Relaxed crystal structures

TlLu4N3 (P63/mmc), relaxed in r2SCAN:
{"group": "P6_3/mmc", "cell": {"a": 3.389, "c": 26.112}, "sites": [["Tl", "2c", "1/3", "2/3", 0.25], ["Lu", "4e", 0, 0, 0.1523], ["Lu", "4f", "1/3", "2/3", 0.0506], ["N", "2a", 0, 0, 0], ["N", "4f", "1/3", "2/3", 0.6064]]}
